Relaxed structures from a DFT study of an O vacancy in amorphous In-Zn oxide (In:Zn = 2:1)

They can include metastable forms and reference structures, such as a clean host or a free molecule. Learned potentials proposed many of the starting structures, and made any amorphous part.

A periodic cell (In48O95Zn24, charge +2), relaxed in HSE06:
167
Lattice="13.0111 0 0 0 13.0111 0 0 0 13.0111" pbc="T T T"
O 4.945 6.238 0.122
In 12.071 8.14 0.095
In 1.733 9.704 0.063
O 8.235 6.502 0.22
Zn 1.648 6.442 0.251
O 5.679 8.961 0.322
O 7.94 2.741 0.41
O 4.202 3.554 0.463
In 11.937 4.064 0.554
O 11.078 1.993 0.789
In 2.14 3.173 0.92
O 12.738 6.017 0.873
O 2.654 8.066 1.044
In 2.108 12.856 0.985
Zn 6.046 3.006 1.117
O 3.097 11.09 1.236
O 9.951 4.514 1.336
In 6.504 7.135 1.337
Zn 4.987 10.429 1.346
Zn 6.715 0.198 1.447
O 10.645 11.175 1.377
O 6.818 11.28 1.374
O 0.092 12.7 1.373
O 10.746 8.067 1.633
O 0.296 9.454 1.559
In 9.282 9.522 1.609
O 2.29 5.134 1.739
O 6.432 4.871 1.856
In 9.3 2.531 2.001
In 9.584 6.424 1.976
In 4.312 5.32 2.08
O 2.396 1.519 2.173
O 0.183 3.415 2.215
O 8.383 0.662 2.544
In 12.364 1.429 2.505
O 8.097 7.838 2.607
Zn 9.617 12.264 2.646
O 5.931 1.631 2.664
Zn 0.541 5.351 2.653
Zn 1.508 8.258 2.653
In 12.379 10.961 2.699
O 5.025 7.129 2.852
O 4.967 10.294 3.266
Zn 3.068 11.015 3.284
In 4.042 1.903 3.4
O 9.02 10.5 3.48
O 11.322 12.64 3.522
O 10.726 2.323 3.638
Zn 6.63 4.589 3.731
In 6.964 10.631 3.66
O 8.262 3.412 3.762
O 4.598 3.964 3.841
O 0.667 6.877 3.849
O 1.119 11.607 3.84
O 10.159 6.068 3.944
O 2.49 9.241 3.989
O 3.758 12.844 4.06
In 7.362 1.5 4.348
In 4.584 8.524 4.33
O 12.011 9.399 4.294
Zn 8.099 7.461 4.604
O 0.015 1.419 4.652
In 10.208 4.089 4.66
In 1.792 0.352 4.84
In 11.7 7.232 4.766
O 2.611 2.294 4.935
O 6.733 12.294 4.938
O 6.789 8.907 4.972
Zn 10.232 9.898 5.101
In 10.865 0.768 5.151
O 7.04 5.844 5.182
In 0.726 3.313 5.319
O 12.147 4.692 5.269
In 0.94 10.101 5.283
In 1.853 6.796 5.708
O 8.86 1.023 5.775
O 3.957 7.222 5.815
O 9.747 8.024 5.805
In 4.67 12.089 5.819
O 6.28 2.593 5.855
In 3.96 3.757 5.915
O 2.111 4.806 5.863
O 4.56 10.057 6.107
O 9.948 11.421 6.203
O 2.51 12.189 6.371
O 9.492 3.663 6.56
In 7.478 4.27 6.551
O 12.722 7.017 6.634
O 1.705 8.687 6.58
Zn 5.722 6.582 6.665
In 8.073 12.245 6.653
Zn 6.324 9.446 6.783
O 12.676 10.385 6.87
O 11.296 0.757 7.17
O 5.129 4.831 7.289
O 0.19 3.209 7.354
O 5.769 12.869 7.441
O 3.87 2.307 7.457
In 12.415 5.11 7.495
In 3.552 8.719 7.531
In 9.401 7.158 7.686
Zn 0.079 8.663 7.723
In 11.408 11.708 7.685
O 7.664 6.042 7.829
In 5.812 1.908 7.92
In 9.401 2.014 7.905
O 7.306 10.648 7.883
O 5.523 8.102 7.991
O 7.482 3.131 8.439
O 10.662 5.711 8.362
In 2.298 12.122 8.373
O 8.497 0.198 8.504
In 12.62 1.646 8.561
O 2.695 6.918 8.556
Zn 3.917 5.386 8.753
O 3.066 10.303 8.8
O 0.3 12.541 8.829
Zn 2.956 2.183 9.103
O 9.564 8.459 9.307
In 6.404 12.122 9.317
Zn 8.107 9.687 9.354
O 10.847 2.227 9.471
In 7.163 4.948 9.574
O 0.092 9.008 9.585
O 10.899 11.205 9.615
O 3.282 0.34 9.653
O 0.024 5.462 9.684
O 1.097 2.259 9.86
O 5.959 1.085 10.012
O 3.414 3.865 10.034
Zn 5.378 7.833 9.96
O 5.364 5.886 10.078
Zn 9.41 12.395 10.139
In 1.72 7.499 10.282
Zn 11.211 9.071 10.282
In 11.004 5.561 10.392
In 12.99 11.181 10.472
In 1.374 4.224 10.645
O 7.856 11.275 10.56
O 8.807 5.659 10.69
O 7.005 8.61 10.661
Zn 3.532 10.38 10.65
O 3.667 8.447 10.93
O 5.163 11.396 11.072
In 4.383 0.374 11.422
O 9.076 0.823 11.413
O 6.736 3.841 11.361
Zn 0.931 1.266 11.52
In 7.26 1.777 11.539
O 10.884 7.398 11.48
In 8.728 7.668 11.485
O 1.84 11.085 11.546
O 12.285 0.22 11.58
In 10.837 1.835 11.586
O 2.426 5.771 11.599
In 4.535 4.766 11.702
O 10.734 3.99 11.78
O 11.968 10.161 12.008
O 0.868 8.003 12.095
In 6.867 10.276 12.146
O 2.627 1.011 12.41
O 0.682 3.227 12.421
In 8.54 4.553 12.547
Zn 4.115 7.9 12.731
O 8.671 9.388 12.702
O 5.845 0.929 12.841
Zn 11.719 11.911 12.966

A periodic cell (In48O95Zn24, charge +2), relaxed in r2SCAN:
167
Lattice="13.0111 0 0 0 13.0111 0 0 0 13.0111" pbc="T T T"
O 5.033 6.272 0.015
Zn 11.706 11.927 0.005
In 12.082 8.14 0.105
In 1.765 9.697 0.107
O 8.152 6.671 0.226
Zn 1.64 6.394 0.33
O 5.557 9.045 0.287
O 7.888 2.629 0.373
O 4.198 3.572 0.435
In 11.95 4.028 0.508
O 11.084 1.953 0.704
O 12.714 5.995 0.93
In 2.153 3.177 1.015
Zn 5.93 2.776 1.099
O 2.716 8.045 1.065
O 9.861 4.528 1.175
In 2.163 12.896 1.187
In 6.48 7.39 1.295
O 3.083 11.076 1.336
Zn 4.952 10.472 1.419
O 10.669 11.2 1.422
O 0.124 12.675 1.382
Zn 6.729 0.13 1.517
O 6.823 11.222 1.46
O 6.557 4.755 1.635
O 10.744 8.097 1.639
O 0.32 9.436 1.57
In 9.292 9.591 1.599
O 2.284 5.159 1.847
In 9.332 2.478 1.884
In 4.373 5.33 1.902
In 9.568 6.456 1.88
O 0.218 3.331 2.135
O 2.517 1.575 2.306
O 8.406 0.624 2.513
In 12.429 1.393 2.457
O 8.087 7.971 2.585
O 5.93 1.56 2.749
Zn 1.54 8.268 2.658
Zn 0.395 5.289 2.77
O 5.104 7.081 2.814
In 12.443 10.938 2.766
Zn 9.667 12.266 2.752
O 4.926 10.313 3.369
Zn 3.014 11.023 3.393
O 10.773 2.314 3.531
In 4.098 1.959 3.617
Zn 6.747 4.629 3.557
O 9.065 10.526 3.556
O 11.394 12.625 3.56
O 8.287 3.38 3.686
O 4.727 4.075 3.71
In 7 10.517 3.684
O 0.685 6.969 3.818
O 9.941 6.138 3.912
O 1.175 11.669 3.879
O 2.494 9.164 4.093
O 11.968 9.371 4.226
In 7.455 1.45 4.336
In 4.579 8.411 4.341
O 3.717 12.967 4.314
In 10.241 4.12 4.496
O 12.262 4.813 4.505
In 11.669 7.237 4.64
Zn 8.201 7.368 4.572
O 0.137 1.482 4.653
O 6.804 8.755 4.958
O 6.719 12.17 5.025
In 11.038 0.882 5.108
O 2.73 2.642 5.084
O 7.038 5.758 5.146
Zn 10.332 9.872 5.162
In 1.883 0.519 5.321
In 0.676 3.441 5.29
In 1.088 10.249 5.437
O 9.005 0.854 5.636
In 3.809 4.516 5.564
O 3.919 6.791 5.565
In 1.769 6.994 5.665
O 9.773 7.969 5.811
In 4.687 11.866 5.81
O 6.463 2.362 6.011
O 4.56 9.808 6.101
O 1.819 4.994 6.209
O 2.439 11.724 6.342
O 9.564 3.644 6.408
In 7.516 4.178 6.504
O 9.827 11.044 6.538
O 12.673 7.05 6.574
In 8.139 12.143 6.621
Zn 5.838 6.483 6.727
Zn 6.384 9.296 6.748
O 12.498 10.252 6.74
O 1.752 8.765 6.781
O 11.368 0.621 7.109
O 12.658 3.343 7.127
O 5.049 4.702 7.216
O 1.815 1.222 7.43
O 5.233 12.898 7.544
In 12.629 5.29 7.698
In 9.421 7.148 7.686
Zn 12.976 8.662 7.724
In 3.579 8.808 7.745
In 9.623 2.044 7.804
O 7.666 5.993 7.804
In 11.425 11.617 7.768
O 7.072 10.674 7.854
In 6.395 1.563 8.019
O 5.518 7.981 7.96
O 8.312 0.406 8.311
In 12.836 1.583 8.321
In 2.363 12.279 8.337
O 10.723 5.754 8.435
O 7.681 3.178 8.481
O 2.727 6.957 8.569
Zn 3.862 5.369 8.663
O 3.749 10.654 8.838
O 0.303 12.294 8.837
Zn 2.769 2.128 8.991
O 10.998 2.034 9.348
O 9.448 8.466 9.337
Zn 8.026 9.75 9.294
In 5.76 11.791 9.283
In 7.195 4.913 9.601
O 0.02 8.969 9.59
O 10.72 11.199 9.674
O 3.253 0.428 9.782
O 3.312 3.807 9.797
O 0.164 5.652 9.754
O 0.951 2.276 9.921
O 5.964 0.945 10.047
O 5.333 5.825 9.991
Zn 5.358 7.762 9.97
Zn 9.173 12.409 10.01
In 1.587 7.401 10.269
Zn 11.115 9.141 10.308
O 7.582 11.341 10.41
In 10.937 5.574 10.474
O 6.923 8.636 10.643
In 12.941 11.196 10.552
In 1.333 4.179 10.706
O 3.612 8.417 10.836
Zn 3.446 10.353 10.752
O 8.742 5.575 10.858
O 9.097 0.817 11.307
O 5.012 11.392 11.342
In 10.913 1.789 11.447
O 6.554 3.777 11.361
In 8.684 7.706 11.437
In 4.34 0.424 11.539
In 7.264 1.703 11.532
O 10.845 7.433 11.491
O 12.331 0.139 11.607
Zn 0.937 1.256 11.587
O 11.208 3.89 11.575
In 4.49 4.726 11.623
O 1.818 11.035 11.556
O 2.472 5.687 11.655
O 11.919 10.132 12.044
O 0.9 7.946 12.143
In 6.816 10.331 12.129
O 2.597 1.005 12.538
O 0.776 3.18 12.472
Zn 4.065 7.876 12.641
O 8.635 9.463 12.666
In 7.961 4.648 12.829
O 5.829 0.939 12.945

A periodic cell (In48O95Zn24, charge +2), relaxed in HSE06:
167
Lattice="13.0111 0 0 0 13.0111 0 0 0 13.0111" pbc="T T T"
O 5.028 6.276 0.026
Zn 11.725 11.914 0.031
In 12.069 8.151 0.074
In 1.733 9.703 0.106
O 8.137 6.657 0.229
Zn 1.626 6.392 0.334
O 5.567 9.051 0.299
O 7.893 2.635 0.375
O 4.184 3.59 0.423
In 11.958 4.015 0.498
O 11.079 1.96 0.699
O 12.713 5.969 0.923
In 2.153 3.206 1.03
Zn 5.916 2.783 1.095
O 2.682 8.065 1.057
O 9.861 4.527 1.164
In 2.16 12.916 1.189
In 6.484 7.395 1.298
O 3.057 11.093 1.327
Zn 4.931 10.487 1.409
O 10.672 11.181 1.442
O 0.133 12.691 1.411
Zn 6.731 0.157 1.524
O 6.779 11.251 1.49
O 6.542 4.743 1.641
O 10.721 8.072 1.571
O 0.297 9.457 1.568
In 9.301 9.571 1.612
In 9.339 2.486 1.876
O 2.291 5.166 1.864
In 4.376 5.336 1.903
In 9.571 6.437 1.885
O 0.219 3.307 2.111
O 2.572 1.593 2.271
O 8.417 0.641 2.507
In 12.418 1.395 2.46
O 8.106 7.917 2.59
Zn 1.507 8.285 2.657
O 5.936 1.583 2.774
Zn 0.375 5.283 2.771
O 5.102 7.09 2.8
In 12.429 10.925 2.807
Zn 9.66 12.261 2.753
O 4.892 10.307 3.361
Zn 2.993 11.005 3.375
O 10.776 2.304 3.53
O 9.007 10.523 3.528
In 4.101 1.963 3.627
Zn 6.744 4.611 3.565
O 11.391 12.626 3.561
O 8.314 3.391 3.681
O 4.715 4.08 3.713
In 6.953 10.55 3.669
O 0.646 6.982 3.816
O 10.002 6.119 3.902
O 1.167 11.635 3.9
O 2.481 9.146 4.104
O 11.839 9.346 4.186
In 7.487 1.479 4.331
In 4.574 8.415 4.333
O 3.712 12.991 4.345
In 10.274 4.112 4.492
O 12.295 4.759 4.493
In 11.653 7.263 4.647
Zn 8.165 7.371 4.574
O 0.151 1.479 4.669
O 6.77 8.779 4.932
O 6.71 12.151 5.043
In 11.048 0.876 5.104
O 2.736 2.648 5.091
Zn 10.241 9.855 5.146
O 7.05 5.737 5.16
In 0.689 3.435 5.321
In 1.9 0.551 5.352
In 3.803 4.54 5.549
O 3.905 6.806 5.539
In 1.177 10.281 5.488
O 9.017 0.814 5.594
In 1.76 7.002 5.625
O 9.718 7.939 5.83
In 4.691 11.887 5.826
O 6.524 2.369 6.027
O 4.534 9.83 6.097
O 1.83 5.014 6.171
O 9.589 3.609 6.397
O 2.461 11.765 6.37
In 7.559 4.176 6.515
O 9.835 11.05 6.535
O 12.66 7.042 6.563
In 8.148 12.138 6.611
Zn 5.838 6.464 6.741
Zn 6.357 9.321 6.729
O 12.544 10.273 6.713
O 1.767 8.74 6.778
O 11.385 0.626 7.102
O 12.699 3.371 7.162
O 5.014 4.711 7.207
O 1.807 1.226 7.446
O 5.281 12.904 7.545
In 12.622 5.31 7.715
In 9.409 7.131 7.703
Zn 12.984 8.67 7.701
In 3.585 8.806 7.745
In 11.446 11.616 7.739
In 9.647 2.041 7.814
O 7.672 5.966 7.818
O 7.078 10.676 7.848
O 5.518 7.986 7.947
In 6.441 1.557 8.021
O 8.341 0.411 8.282
In 12.843 1.595 8.326
In 2.362 12.291 8.365
O 7.698 3.182 8.49
O 10.725 5.76 8.452
O 2.745 6.983 8.607
Zn 3.858 5.369 8.674
O 3.745 10.656 8.829
O 0.314 12.286 8.844
Zn 2.771 2.134 9.011
O 11.011 2.023 9.348
O 9.437 8.454 9.329
Zn 8.012 9.734 9.29
In 5.774 11.8 9.279
In 7.202 4.901 9.619
O 0.011 8.951 9.572
O 10.738 11.205 9.639
O 3.306 0.434 9.761
O 3.304 3.82 9.819
O 0.169 5.646 9.757
O 0.954 2.278 9.926
O 6.002 0.942 10.044
O 5.347 5.812 9.998
Zn 5.351 7.752 9.968
Zn 9.175 12.405 10.009
In 1.589 7.403 10.283
Zn 11.119 9.125 10.273
O 7.586 11.326 10.41
In 10.927 5.566 10.484
In 12.919 11.202 10.549
O 6.931 8.616 10.65
In 1.334 4.182 10.71
Zn 3.447 10.352 10.742
O 8.742 5.573 10.867
O 3.623 8.421 10.858
O 9.096 0.84 11.284
O 5.025 11.392 11.324
In 10.914 1.785 11.445
O 6.56 3.78 11.373
In 4.362 0.418 11.531
In 7.269 1.714 11.54
O 10.831 7.428 11.475
In 8.683 7.698 11.456
O 1.795 10.993 11.532
O 12.327 0.14 11.621
Zn 0.941 1.261 11.593
O 11.229 3.882 11.566
In 4.482 4.746 11.63
O 2.462 5.694 11.658
O 11.909 10.135 12.03
O 0.88 7.95 12.14
In 6.807 10.305 12.109
O 2.607 0.939 12.509
O 0.807 3.181 12.472
Zn 4.061 7.885 12.669
O 8.6 9.446 12.701
In 7.944 4.646 12.843
O 5.832 0.955 12.935

A periodic cell (In48O95Zn24), relaxed in r2SCAN:
167
Lattice="13.0111 0 0 0 13.0111 0 0 0 13.0111" pbc="T T T"
In 1.706 9.703 0.018
O 4.891 6.245 0.154
O 8.232 6.515 0.234
In 12.173 7.808 0.322
O 5.625 8.969 0.345
Zn 1.722 6.184 0.368
Zn 11.459 12.773 0.382
O 7.832 2.751 0.467
O 4.214 3.555 0.524
In 11.936 3.962 0.616
In 2.072 12.767 0.691
O 11.006 1.735 0.777
In 2.123 3.018 0.852
O 2.508 7.953 0.905
O 12.813 5.919 0.973
Zn 6.007 3.035 1.235
O 3.101 11.056 1.321
O 10.69 11.232 1.303
O 6.821 11.251 1.308
Zn 6.631 0.162 1.425
In 6.453 7.176 1.355
Zn 4.969 10.438 1.417
O 0.125 12.73 1.442
O 9.998 4.461 1.475
O 0.248 9.424 1.514
In 9.346 9.524 1.601
O 10.769 7.993 1.806
O 6.447 4.945 1.877
O 2.257 4.992 1.874
O 2.477 1.348 2.038
In 9.283 2.43 1.978
In 9.459 6.392 2.019
O 0.236 3.234 2.142
In 4.282 5.306 2.137
O 8.323 0.584 2.519
O 8.043 7.934 2.599
Zn 1.621 8.323 2.62
In 12.495 1.379 2.682
O 5.882 1.583 2.664
In 12.439 10.979 2.701
Zn 9.621 12.254 2.663
Zn 0.48 5.215 2.825
O 4.923 7.196 2.844
Zn 3.029 11.233 3.307
In 3.956 1.843 3.397
O 5.031 10.395 3.358
O 9.105 10.496 3.493
O 11.318 12.617 3.534
O 10.696 2.266 3.608
O 8.23 3.386 3.709
Zn 6.646 4.59 3.743
O 0.757 6.999 3.748
In 7.048 10.581 3.717
O 4.655 3.926 3.841
O 2.573 9.362 3.923
O 1.079 11.75 3.888
O 9.926 6.184 4.057
O 3.719 12.9 4.239
In 7.317 1.484 4.338
O 12.284 4.787 4.394
In 4.617 8.588 4.387
O 12.07 9.469 4.36
In 10.236 4.115 4.521
In 11.727 7.252 4.603
Zn 8.201 7.446 4.664
O 12.97 1.481 4.781
O 2.569 2.344 4.921
O 6.762 12.266 4.981
O 6.885 8.888 5.06
Zn 10.289 9.943 5.145
In 10.838 0.745 5.175
O 7.003 5.888 5.157
In 1.747 0.404 5.291
In 0.693 3.455 5.282
In 1.094 10.209 5.301
In 1.89 6.806 5.58
O 8.84 1.058 5.737
O 2.188 4.828 5.841
O 3.991 7.217 5.819
In 4.667 11.953 5.84
O 6.299 2.586 5.887
In 4.02 3.726 5.921
O 9.811 8.137 5.884
O 4.674 9.943 6.235
O 10.037 11.529 6.185
O 2.506 11.668 6.28
O 9.505 3.786 6.439
O 12.754 7 6.419
In 7.468 4.343 6.534
O 1.738 8.662 6.51
Zn 5.726 6.626 6.693
In 8.092 12.287 6.683
Zn 6.451 9.39 6.916
O 12.912 10.581 7.077
O 11.178 0.872 7.226
O 12.879 3.688 7.173
O 1.26 0.836 7.335
O 5.203 4.849 7.299
O 3.993 2.342 7.513
O 5.637 12.781 7.489
In 3.52 8.645 7.606
Zn 0.12 8.719 7.606
In 9.424 2.195 7.844
O 7.687 6.157 7.81
In 9.462 7.251 7.768
In 11.415 11.833 7.77
In 12.718 5.609 7.944
In 5.94 1.846 7.955
O 7.45 10.662 7.957
O 5.509 8.106 8.078
In 1.713 11.827 8.214
In 12.673 1.945 8.265
O 8.21 0.524 8.396
O 7.517 3.256 8.443
O 10.71 5.785 8.439
O 2.694 6.748 8.527
Zn 2.661 1.693 8.624
Zn 3.947 5.261 8.784
O 2.57 10.042 8.892
O 12.968 7.757 9.185
In 6.186 11.957 9.32
O 12.975 12.307 9.291
O 10.9 2.51 9.375
O 10.238 11.424 9.424
In 7.125 5.043 9.55
O 9.716 8.468 9.481
Zn 8.617 10.054 9.466
O 2.881 13.004 9.67
O 1.06 2.145 9.782
O 5.823 1.045 10.003
O 13.001 5.149 9.964
Zn 5.432 7.922 10.041
Zn 9.049 12.8 10.034
O 3.521 3.795 10.104
O 5.346 5.973 10.111
In 1.777 7.372 10.312
In 10.939 5.38 10.449
Zn 11.685 8.551 10.382
Zn 3.275 10.492 10.609
O 7.73 11.459 10.649
In 1.514 3.97 10.717
O 8.773 5.658 10.707
O 7.059 8.706 10.687
Zn 1.122 0.424 10.817
In 11.971 11.16 10.796
O 3.6 8.508 10.946
O 4.991 11.353 11.008
In 4.235 0.393 11.316
O 8.992 1.134 11.341
In 10.896 1.918 11.397
O 6.67 3.894 11.368
In 8.788 7.712 11.446
O 12.082 0.175 11.614
In 7.078 1.821 11.572
O 2.388 5.766 11.639
In 4.568 4.747 11.722
O 10.926 7.207 11.676
O 10.589 3.941 11.928
O 0.58 8.322 11.852
O 1.842 11.387 11.861
O 2.485 1.15 12.223
In 6.864 10.289 12.186
O 0.604 3.357 12.473
In 8.463 4.544 12.575
Zn 4.089 7.904 12.702
O 8.752 9.429 12.687
O 5.724 0.836 12.819

A periodic cell (In48O95Zn24), relaxed in HSE06:
167
Lattice="13.0111 0 0 0 13.0111 0 0 0 13.0111" pbc="T T T"
In 1.692 9.706 0.055
O 4.875 6.249 0.16
O 8.225 6.517 0.246
In 12.179 7.812 0.341
Zn 1.729 6.194 0.377
O 5.652 8.95 0.369
Zn 11.474 12.774 0.384
O 7.853 2.779 0.45
O 4.19 3.584 0.501
In 11.952 3.968 0.584
In 2.086 12.766 0.702
O 10.998 1.739 0.757
In 2.132 3.027 0.849
O 2.498 7.969 0.935
O 12.807 5.924 0.981
O 6.75 11.344 1.078
Zn 5.985 3.01 1.183
O 3.115 11.077 1.349
O 10.691 11.23 1.315
Zn 6.629 0.208 1.378
O 10.011 4.474 1.431
In 6.447 7.164 1.368
Zn 5.006 10.466 1.406
O 0.138 12.741 1.455
O 0.245 9.435 1.552
In 9.339 9.518 1.594
O 10.751 8.002 1.776
O 6.412 4.921 1.877
O 2.258 4.993 1.884
O 2.513 1.363 2.023
In 9.289 2.444 1.955
In 9.477 6.392 2.01
O 0.232 3.224 2.101
In 4.281 5.29 2.134
O 8.324 0.602 2.498
O 8.054 7.894 2.617
In 12.491 1.39 2.656
O 5.883 1.585 2.679
Zn 1.603 8.323 2.655
In 12.432 10.989 2.716
Zn 9.599 12.248 2.66
Zn 0.476 5.205 2.827
O 4.928 7.162 2.86
O 5.119 10.332 3.337
Zn 3.034 11.224 3.315
In 3.962 1.825 3.41
O 9.061 10.482 3.469
O 11.3 12.612 3.53
O 10.712 2.277 3.581
O 8.258 3.386 3.684
Zn 6.639 4.558 3.735
O 0.763 6.984 3.794
O 4.636 3.906 3.862
O 2.583 9.375 3.932
In 7.062 10.493 3.898
O 1.061 11.725 3.914
O 9.994 6.162 4.032
In 7.346 1.498 4.316
O 3.725 12.874 4.254
O 12.318 4.731 4.405
In 4.585 8.565 4.37
O 12.066 9.44 4.367
In 10.254 4.105 4.512
In 11.748 7.239 4.645
O 12.99 1.458 4.737
Zn 8.22 7.386 4.671
O 2.577 2.316 4.931
O 6.752 12.223 5.043
In 10.865 0.776 5.138
O 6.903 8.806 5.148
Zn 10.294 9.894 5.148
O 7.026 5.841 5.157
In 1.747 0.38 5.28
In 0.704 3.406 5.296
In 1.095 10.197 5.325
In 1.887 6.76 5.62
O 8.866 1.007 5.672
O 3.972 7.209 5.805
O 6.355 2.566 5.892
In 4.012 3.724 5.93
O 2.164 4.788 5.912
O 9.838 8.079 5.896
In 4.65 11.947 5.876
O 4.668 9.931 6.205
O 10.003 11.44 6.211
O 2.49 11.658 6.29
O 9.502 3.756 6.414
O 12.76 6.93 6.459
O 1.725 8.632 6.502
In 7.472 4.338 6.552
Zn 5.718 6.628 6.672
In 8.122 12.28 6.679
Zn 6.424 9.395 6.963
O 12.8 3.576 7.141
O 12.905 10.543 7.089
O 11.183 0.822 7.173
O 1.288 0.836 7.314
O 5.199 4.858 7.276
O 4.029 2.37 7.526
O 5.548 12.788 7.53
Zn 0.136 8.67 7.631
In 3.508 8.653 7.598
In 11.406 11.796 7.736
In 9.441 2.19 7.819
O 7.696 6.154 7.814
In 9.452 7.256 7.793
In 5.966 1.837 7.944
In 12.629 5.471 7.893
O 7.423 10.694 7.957
O 5.481 8.103 8.08
In 1.719 11.845 8.226
O 8.185 0.561 8.337
In 12.675 1.844 8.276
O 7.527 3.272 8.448
O 10.677 5.778 8.46
Zn 2.673 1.703 8.6
O 2.728 6.801 8.556
Zn 3.967 5.296 8.786
O 2.613 10.083 8.877
O 12.959 12.366 9.24
O 10.896 2.387 9.347
O 12.978 7.809 9.256
In 6.156 11.964 9.321
O 10.23 11.468 9.396
O 9.685 8.478 9.479
Zn 8.618 10.083 9.453
In 7.15 5.057 9.558
O 2.861 0.022 9.684
O 1.073 2.186 9.753
O 12.971 5.122 9.905
O 5.835 1.06 9.997
Zn 5.418 7.929 10.048
Zn 9.006 12.825 9.991
O 3.512 3.849 10.12
O 5.375 5.978 10.115
In 1.783 7.414 10.325
Zn 11.71 8.621 10.436
In 10.96 5.466 10.477
Zn 3.265 10.512 10.629
O 7.712 11.469 10.617
In 1.507 4.01 10.698
O 8.784 5.688 10.725
O 7.042 8.718 10.707
Zn 1.141 0.494 10.826
In 11.967 11.224 10.76
O 3.59 8.534 10.98
O 4.973 11.406 11.001
In 4.245 0.432 11.311
O 8.97 1.153 11.31
In 10.866 1.922 11.386
O 6.689 3.925 11.366
In 7.08 1.867 11.542
In 8.77 7.735 11.455
O 12.083 0.204 11.611
O 2.349 5.805 11.626
In 4.569 4.778 11.719
O 10.92 7.25 11.689
O 10.623 3.953 11.887
O 0.576 8.335 11.901
O 1.853 11.37 11.903
O 2.494 1.134 12.236
In 6.869 10.307 12.178
O 0.642 3.395 12.464
In 8.479 4.564 12.571
Zn 4.093 7.93 12.741
O 8.748 9.435 12.692
O 5.694 0.992 12.811

A periodic cell (In48O95Zn24), relaxed in r2SCAN:
167
Lattice="13.0111 0 0 0 13.0111 0 0 0 13.0111" pbc="T T T"
O 4.968 6.229 0.113
In 12.136 8.179 0.096
Zn 1.698 6.4 0.248
O 8.214 6.516 0.224
In 1.965 9.637 0.295
O 7.93 2.765 0.409
O 4.273 3.516 0.41
O 5.591 8.973 0.365
In 11.935 4.104 0.651
O 11.124 2.05 0.836
In 2.24 3.03 0.756
In 2.032 12.797 0.769
O 12.789 6.093 0.868
Zn 6.063 3.008 1.138
O 6.741 11.336 1.125
O 2.709 7.897 1.178
O 10.703 11.174 1.262
O 0.072 12.611 1.337
Zn 6.66 0.204 1.389
O 9.96 4.543 1.432
In 6.476 7.175 1.36
O 3.143 11.143 1.404
Zn 5.022 10.457 1.479
O 0.341 9.419 1.592
In 9.304 9.554 1.58
O 2.308 5.002 1.688
O 10.786 8.084 1.672
O 6.42 4.881 1.866
In 9.298 2.491 1.978
In 9.539 6.482 1.969
O 2.386 1.426 2.061
In 4.3 5.326 2.075
O 8.326 0.635 2.489
In 12.328 1.327 2.498
O 0.15 3.476 2.498
Zn 9.611 12.273 2.514
O 5.882 1.586 2.65
Zn 0.628 5.45 2.577
O 8.056 7.92 2.619
In 12.389 10.956 2.708
Zn 1.504 8.266 2.783
O 5.021 7.127 2.915
In 3.968 1.816 3.368
O 5.059 10.349 3.41
O 8.999 10.591 3.372
Zn 2.972 11.193 3.392
O 11.27 12.615 3.475
O 10.637 2.255 3.648
O 8.171 3.384 3.733
Zn 6.567 4.587 3.742
O 4.57 3.942 3.824
O 0.7 6.851 3.886
In 7.06 10.492 3.873
O 1.022 11.705 3.95
O 9.935 6.152 4.019
O 2.522 9.346 4.012
In 7.33 1.446 4.338
O 12.115 9.354 4.304
O 3.685 12.879 4.253
In 4.533 8.529 4.393
O 12.933 1.428 4.631
In 0.664 3.416 4.64
In 10.07 4.06 4.581
Zn 8.193 7.404 4.633
In 11.674 7.196 4.713
O 2.521 2.328 4.795
O 12.028 4.681 5.097
O 6.849 8.788 5.142
O 6.753 12.245 5.056
In 10.845 0.655 5.197
O 6.992 5.844 5.174
In 1.681 0.418 5.277
In 1.001 10.185 5.406
Zn 10.709 9.905 5.594
O 8.841 1.069 5.796
O 3.881 7.17 5.832
In 4.668 11.955 5.848
O 6.259 2.536 5.854
In 3.849 3.739 5.864
O 1.911 4.677 5.858
In 1.8 6.71 5.863
O 9.872 8.09 5.909
O 10.1 11.594 6.208
O 4.593 9.938 6.252
O 2.433 11.681 6.314
In 7.408 4.269 6.536
O 9.472 3.768 6.56
O 12.681 6.874 6.586
Zn 5.657 6.588 6.653
O 1.618 8.654 6.652
In 8.173 12.246 6.69
Zn 6.365 9.362 6.949
O 12.394 10.255 6.877
O 5.081 4.808 7.23
O 11.252 0.824 7.259
O 1.213 0.968 7.303
In 12.25 4.886 7.291
O 3.839 2.303 7.398
O 5.47 12.824 7.559
In 9.392 7.149 7.727
Zn 12.911 8.505 7.658
In 3.438 8.726 7.668
O 7.614 6.08 7.81
In 5.773 1.896 7.899
In 9.389 2.082 7.926
O 7.359 10.675 7.911
In 11.496 11.815 7.958
In 12.665 2.228 8.071
O 5.417 8.061 8.055
In 2.042 12.221 8.259
O 7.443 3.16 8.432
O 10.745 5.789 8.404
O 8.331 0.306 8.519
O 2.639 6.806 8.489
Zn 3.897 5.302 8.741
Zn 2.708 2.138 8.877
O 2.568 10.249 9.018
O 0.197 12.034 9.245
In 6.364 12.147 9.317
O 10.89 2.465 9.376
O 9.495 8.39 9.397
Zn 8.398 9.963 9.42
O 12.938 8.629 9.539
O 10.321 11.041 9.481
In 7.172 4.971 9.564
O 2.866 0.344 9.795
O 0.909 2.336 9.768
O 5.85 1.153 9.993
O 3.385 3.773 9.994
O 0.13 5.592 10.009
O 5.339 5.877 10.042
Zn 5.429 7.832 10.006
Zn 9.342 12.549 10.192
In 1.594 7.221 10.259
Zn 11.068 9.192 10.332
In 11.067 5.637 10.435
In 0.601 10.398 10.456
O 8.812 5.684 10.675
O 6.983 8.729 10.663
Zn 3.61 10.345 10.657
O 7.783 11.438 10.659
In 1.378 4.116 10.758
Zn 1.034 0.692 10.877
O 3.682 8.411 10.884
O 5.085 11.486 11.008
O 9.138 1.035 11.342
In 4.303 0.482 11.368
O 6.733 3.878 11.356
In 7.241 1.813 11.506
In 11.01 1.959 11.463
In 8.684 7.698 11.458
O 12.279 0.334 11.612
O 2.515 5.715 11.643
O 10.863 7.438 11.567
In 4.574 4.729 11.671
O 10.723 4.068 11.843
O 2.033 11.115 11.849
O 12.028 10.13 11.866
O 0.999 8.145 12.07
In 6.825 10.331 12.183
O 2.504 1.14 12.304
In 8.581 4.566 12.537
O 0.605 3.389 12.565
Zn 4.118 7.855 12.669
O 8.672 9.415 12.676
O 5.803 0.991 12.799
Zn 11.777 11.896 12.785
